Relaxed structures from a DFT study of N2H4 adsorbed on Rh(111) precovered with 2.0 CH2CHCH2 per nm²

They can include metastable forms and reference structures, such as a clean host or a free molecule. Learned potentials proposed many of the starting structures, and made any amorphous part.

A slab (C6H14N2Rh64), relaxed in rev-vdW-DF2 with the first 32 atoms held:
86
Lattice="10.7803 0 0 -5.3901 9.336 0 0 0 22.5" pbc="T T F"
Rh 0 1.556 6
Rh 2.695 1.556 6
Rh 5.39 1.556 6
Rh 8.085 1.556 6
Rh -1.347 3.89 6
Rh 1.347 3.89 6
Rh 4.043 3.89 6
Rh 6.738 3.89 6
Rh -2.695 6.224 6
Rh 0 6.224 6
Rh 2.695 6.224 6
Rh 5.39 6.224 6
Rh -4.043 8.558 6
Rh -1.348 8.558 6
Rh 1.348 8.558 6
Rh 4.043 8.558 6
Rh 1.347 0.778 8.2
Rh 4.043 0.778 8.2
Rh 6.738 0.778 8.2
Rh 9.433 0.778 8.2
Rh 0 3.112 8.2
Rh 2.695 3.112 8.2
Rh 5.39 3.112 8.2
Rh 8.085 3.112 8.2
Rh -1.347 5.446 8.2
Rh 1.347 5.446 8.2
Rh 4.043 5.446 8.2
Rh 6.738 5.446 8.2
Rh -2.695 7.78 8.2
Rh 0 7.78 8.2
Rh 2.695 7.78 8.2
Rh 5.39 7.78 8.2
Rh 1.344 7.006 10.348
Rh 8.084 0.008 10.389
Rh 1.336 2.325 10.364
Rh 4.047 2.344 10.368
Rh 6.742 2.332 10.391
Rh 9.411 2.332 10.369
Rh -0.016 4.666 10.36
Rh 2.708 4.668 10.383
Rh 5.39 4.683 10.36
Rh 8.065 4.67 10.409
Rh -4.035 7.001 10.357
Rh -1.359 7.007 10.387
Rh 4.041 7.029 10.384
Rh -2.69 9.331 10.373
Rh -0.015 9.327 10.37
Rh 5.387 9.327 10.376
Rh 5.365 1.524 12.491
Rh 0.02 1.577 12.513
Rh 2.686 1.572 12.517
Rh -1.34 3.893 12.522
Rh 1.338 3.887 12.53
Rh 0.024 6.195 12.516
Rh 2.675 6.227 12.519
Rh 5.383 6.26 12.493
Rh 1.325 8.538 12.507
Rh -4.056 8.573 12.504
Rh 8.065 1.549 12.637
Rh 4.036 3.889 12.594
Rh 6.724 3.902 12.605
Rh -2.691 6.226 12.626
Rh -1.349 8.554 12.744
Rh 4.038 8.552 12.735
N 4.639 4.019 14.648
C 9.42 0.34 14.709
C 8.277 1.248 14.712
N 6.082 3.754 14.653
C -2.547 6.589 14.699
C -2.242 8.02 14.726
H -0.373 0.805 14.85
C 3.945 8.262 14.845
C -0.932 8.563 14.839
H 6.215 2.757 14.874
H 4.495 5.012 14.879
H -3.088 8.698 14.905
H 7.353 0.798 15.109
H 8.505 2.233 15.148
H -1.746 5.94 15.086
H -3.532 6.356 15.133
H 2.986 7.819 15.139
H -0.101 7.893 15.086
H 4.573 0.253 15.203
H 4.83 7.721 15.197
H 4.145 3.419 15.322
H 6.563 4.337 15.354

A slab (C6H14N2Rh64), relaxed in rev-vdW-DF2 with the first 32 atoms held:
86
Lattice="10.7803 0 0 -5.3901 9.336 0 0 0 22.5" pbc="T T F"
Rh 0 1.556 6
Rh 2.695 1.556 6
Rh 5.39 1.556 6
Rh 8.085 1.556 6
Rh -1.347 3.89 6
Rh 1.347 3.89 6
Rh 4.043 3.89 6
Rh 6.738 3.89 6
Rh -2.695 6.224 6
Rh 0 6.224 6
Rh 2.695 6.224 6
Rh 5.39 6.224 6
Rh -4.043 8.558 6
Rh -1.348 8.558 6
Rh 1.348 8.558 6
Rh 4.043 8.558 6
Rh 1.347 0.778 8.2
Rh 4.043 0.778 8.2
Rh 6.738 0.778 8.2
Rh 9.433 0.778 8.2
Rh 0 3.112 8.2
Rh 2.695 3.112 8.2
Rh 5.39 3.112 8.2
Rh 8.085 3.112 8.2
Rh -1.347 5.446 8.2
Rh 1.347 5.446 8.2
Rh 4.043 5.446 8.2
Rh 6.738 5.446 8.2
Rh -2.695 7.78 8.2
Rh 0 7.78 8.2
Rh 2.695 7.78 8.2
Rh 5.39 7.78 8.2
Rh 0.002 4.673 10.349
Rh -1.35 7.011 10.35
Rh 2.688 0.01 10.388
Rh 1.356 2.334 10.371
Rh 4.022 2.324 10.393
Rh 6.725 2.343 10.375
Rh 9.436 2.326 10.363
Rh 2.694 4.684 10.37
Rh 5.388 4.667 10.377
Rh 8.068 4.672 10.372
Rh -4.052 7.018 10.377
Rh 1.351 7.015 10.389
Rh 4.03 7.002 10.365
Rh 0.007 9.335 10.383
Rh 2.682 9.331 10.372
Rh 5.386 9.33 10.375
Rh -0.037 1.591 12.523
Rh 5.388 1.572 12.515
Rh 8.08 1.572 12.511
Rh -1.347 3.9 12.518
Rh 1.328 3.917 12.509
Rh 4.022 3.905 12.518
Rh -2.698 6.233 12.512
Rh -0.039 6.211 12.508
Rh 5.378 6.242 12.516
Rh -1.348 8.541 12.513
Rh 4.043 8.578 12.51
Rh 6.734 3.901 12.624
Rh 2.683 6.219 12.647
Rh -4.043 8.548 12.634
Rh 2.691 1.571 12.712
Rh 1.331 8.576 12.734
C 1.677 0.999 14.697
N 6.787 3.928 14.741
C 2.44 6.579 14.713
C 2.201 8.019 14.729
C -3.906 8.892 14.71
H 0.775 1.619 14.823
C 2.937 1.648 14.832
C 0.917 8.622 14.829
H 3.075 8.66 14.913
H 7.761 4.106 15.017
H 3.796 1.045 15.144
H 6.552 2.988 15.08
H 5.006 4.718 15.09
H 6.217 5.793 15.102
H 1.592 5.969 15.055
H 0.057 7.99 15.08
H -3.053 8.316 15.096
H -4.866 8.565 15.133
H 6.239 0.315 15.194
H 2.953 2.686 15.174
H 3.385 6.282 15.186
N 5.952 4.867 15.479

A slab (C6H14N2Rh64), relaxed in rev-vdW-DF2 with the first 32 atoms held:
86
Lattice="10.7803 0 0 -5.3901 9.336 0 0 0 22.5" pbc="T T F"
Rh 0 1.556 6
Rh 2.695 1.556 6
Rh 5.39 1.556 6
Rh 8.085 1.556 6
Rh -1.347 3.89 6
Rh 1.347 3.89 6
Rh 4.043 3.89 6
Rh 6.738 3.89 6
Rh -2.695 6.224 6
Rh 0 6.224 6
Rh 2.695 6.224 6
Rh 5.39 6.224 6
Rh -4.043 8.558 6
Rh -1.348 8.558 6
Rh 1.348 8.558 6
Rh 4.043 8.558 6
Rh 1.347 0.778 8.2
Rh 4.043 0.778 8.2
Rh 6.738 0.778 8.2
Rh 9.433 0.778 8.2
Rh 0 3.112 8.2
Rh 2.695 3.112 8.2
Rh 5.39 3.112 8.2
Rh 8.085 3.112 8.2
Rh -1.347 5.446 8.2
Rh 1.347 5.446 8.2
Rh 4.043 5.446 8.2
Rh 6.738 5.446 8.2
Rh -2.695 7.78 8.2
Rh 0 7.78 8.2
Rh 2.695 7.78 8.2
Rh 5.39 7.78 8.2
Rh 2.683 4.672 10.341
Rh -0.006 0.015 10.378
Rh 2.7 0.007 10.372
Rh 5.396 0 10.371
Rh -1.337 2.329 10.391
Rh 1.335 2.328 10.387
Rh 4.028 2.324 10.367
Rh 6.736 2.35 10.386
Rh -0.003 4.68 10.372
Rh 5.378 4.664 10.354
Rh 8.078 4.664 10.372
Rh -4.047 7.011 10.378
Rh -1.342 7.009 10.359
Rh 1.341 7.015 10.384
Rh 4.052 7.002 10.385
Rh 2.68 9.33 10.388
Rh 5.373 1.579 12.514
Rh 8.067 1.565 12.521
Rh -1.355 3.92 12.522
Rh 1.342 3.923 12.503
Rh 3.997 3.886 12.491
Rh -2.671 6.244 12.501
Rh 2.706 6.212 12.516
Rh -4.049 8.545 12.514
Rh -1.374 8.587 12.516
Rh 4.035 8.56 12.515
Rh 2.688 1.58 12.649
Rh 6.732 3.901 12.602
Rh 0.004 6.223 12.633
Rh 5.383 6.221 12.602
Rh -0.023 1.567 12.737
Rh 1.345 8.574 12.723
C 0.907 1.088 14.733
C 2.266 1.619 14.715
N 6.305 4.367 14.651
N 5.802 5.748 14.656
C 0.202 6.561 14.705
C 0.395 8.006 14.71
C -0.273 1.878 14.835
C 1.654 8.658 14.834
H 0.807 0.006 14.902
H 5.516 3.744 14.875
H 6.591 6.369 14.89
H -0.507 8.619 14.853
H 2.352 2.66 15.058
H -0.172 2.939 15.089
H 1.062 5.978 15.063
H -0.75 6.224 15.137
H 2.528 8.061 15.117
H 7.067 0.361 15.174
H 3.02 0.961 15.17
H 9.586 1.405 15.187
H 7.067 4.249 15.333
H 5.038 5.857 15.336

A slab (C6H14N2Rh64), relaxed in rev-vdW-DF2 with the first 32 atoms held:
86
Lattice="10.7803 0 0 -5.3901 9.336 0 0 0 22.5" pbc="T T F"
Rh 0 1.556 6
Rh 2.695 1.556 6
Rh 5.39 1.556 6
Rh 8.085 1.556 6
Rh -1.347 3.89 6
Rh 1.347 3.89 6
Rh 4.043 3.89 6
Rh 6.738 3.89 6
Rh -2.695 6.224 6
Rh 0 6.224 6
Rh 2.695 6.224 6
Rh 5.39 6.224 6
Rh -4.043 8.558 6
Rh -1.348 8.558 6
Rh 1.348 8.558 6
Rh 4.043 8.558 6
Rh 1.347 0.778 8.2
Rh 4.043 0.778 8.2
Rh 6.738 0.778 8.2
Rh 9.433 0.778 8.2
Rh 0 3.112 8.2
Rh 2.695 3.112 8.2
Rh 5.39 3.112 8.2
Rh 8.085 3.112 8.2
Rh -1.347 5.446 8.2
Rh 1.347 5.446 8.2
Rh 4.043 5.446 8.2
Rh 6.738 5.446 8.2
Rh -2.695 7.78 8.2
Rh 0 7.78 8.2
Rh 2.695 7.78 8.2
Rh 5.39 7.78 8.2
Rh -1.354 7.003 10.349
Rh 0.005 0.009 10.379
Rh 5.379 0.016 10.374
Rh 8.096 0.003 10.365
Rh -1.347 2.347 10.362
Rh 1.347 2.346 10.367
Rh 4.039 2.335 10.375
Rh 6.725 2.338 10.376
Rh -2.691 4.668 10.37
Rh -0.004 4.66 10.388
Rh 2.676 4.659 10.387
Rh 5.387 4.683 10.382
Rh 1.347 6.999 10.354
Rh 4.047 6.997 10.371
Rh 6.726 7.008 10.386
Rh -2.72 9.331 10.388
Rh -0.003 1.559 12.504
Rh 2.693 1.56 12.511
Rh 8.084 1.569 12.516
Rh 4.042 3.903 12.52
Rh 6.738 3.893 12.515
Rh -2.676 6.226 12.51
Rh 2.682 6.24 12.516
Rh -0.008 6.269 12.513
Rh -1.347 8.558 12.513
Rh 1.349 8.557 12.517
Rh 4.005 8.588 12.524
Rh 5.39 1.558 12.629
Rh -1.365 3.912 12.637
Rh 5.394 6.213 12.63
Rh 1.355 3.902 12.723
Rh -4.04 8.563 12.72
N 5.383 1.539 14.747
C 0.353 3.421 14.724
C -0.997 3.966 14.711
C 5.54 6.536 14.708
C 5.751 7.975 14.708
C 1.543 4.194 14.832
C -3.76 8.608 14.835
H 4.856 8.603 14.848
H 0.436 2.337 14.889
H 7.076 0.563 15.094
H 4.404 1.48 15.053
H 5.74 2.447 15.067
H -1.079 5.008 15.052
H 1.454 5.255 15.088
H 6.388 5.944 15.079
H 4.576 6.212 15.123
H -2.902 7.993 15.126
H 0.372 8.955 15.085
H 1.665 0.304 15.197
H -1.76 3.313 15.154
H 2.454 3.712 15.197
N 6.116 0.51 15.473

A slab (C6H14N2Rh64), relaxed in rev-vdW-DF2 with the first 32 atoms held:
86
Lattice="10.7803 0 0 -5.3901 9.336 0 0 0 22.5" pbc="T T F"
Rh 0 1.556 6
Rh 2.695 1.556 6
Rh 5.39 1.556 6
Rh 8.085 1.556 6
Rh -1.347 3.89 6
Rh 1.347 3.89 6
Rh 4.043 3.89 6
Rh 6.738 3.89 6
Rh -2.695 6.224 6
Rh 0 6.224 6
Rh 2.695 6.224 6
Rh 5.39 6.224 6
Rh -4.043 8.558 6
Rh -1.348 8.558 6
Rh 1.348 8.558 6
Rh 4.043 8.558 6
Rh 1.347 0.778 8.2
Rh 4.043 0.778 8.2
Rh 6.738 0.778 8.2
Rh 9.433 0.778 8.2
Rh 0 3.112 8.2
Rh 2.695 3.112 8.2
Rh 5.39 3.112 8.2
Rh 8.085 3.112 8.2
Rh -1.347 5.446 8.2
Rh 1.347 5.446 8.2
Rh 4.043 5.446 8.2
Rh 6.738 5.446 8.2
Rh -2.695 7.78 8.2
Rh 0 7.78 8.2
Rh 2.695 7.78 8.2
Rh 5.39 7.78 8.2
Rh 4.036 7.009 10.345
Rh 0.001 0.01 10.387
Rh -1.343 2.328 10.381
Rh 1.333 2.332 10.373
Rh 4.031 2.336 10.382
Rh 6.735 2.34 10.368
Rh -0.003 4.682 10.39
Rh 2.696 4.66 10.384
Rh 5.387 4.681 10.355
Rh 8.066 4.662 10.391
Rh -4.039 7.029 10.38
Rh -1.345 6.993 10.369
Rh 1.333 6.999 10.383
Rh -2.696 9.326 10.376
Rh 0 9.327 10.357
Rh 2.684 9.331 10.369
Rh 5.385 1.522 12.5
Rh 8.063 1.543 12.522
Rh 2.711 1.559 12.515
Rh -1.359 3.888 12.523
Rh 1.342 3.88 12.521
Rh -2.712 6.217 12.514
Rh 2.715 6.215 12.514
Rh 5.371 6.257 12.492
Rh 4.009 8.547 12.506
Rh -1.368 8.557 12.506
Rh -0.032 1.563 12.639
Rh 4.045 3.88 12.606
Rh 6.731 3.895 12.6
Rh 1.353 8.549 12.636
Rh -0.007 6.21 12.728
Rh -4.055 8.553 12.733
C 1.281 0.361 14.719
C 0.139 1.265 14.716
N 6.112 3.76 14.651
N 4.663 4.011 14.656
C 0.016 7.271 14.718
C 1.154 8.184 14.704
C 0.11 5.856 14.833
C -4.193 8.281 14.842
H 2.271 0.821 14.86
H 6.262 2.767 14.88
H 4.516 5.004 14.885
H -0.972 7.729 14.879
H 9.979 0.826 15.078
H 0.335 2.26 15.137
H 1.077 5.415 15.098
H 2.099 7.748 15.06
H 5.62 7.846 15.118
H 0.953 9.169 15.148
H -0.761 5.289 15.175
H -3.322 7.73 15.209
H 4.188 3.406 15.34
H 6.593 4.364 15.33
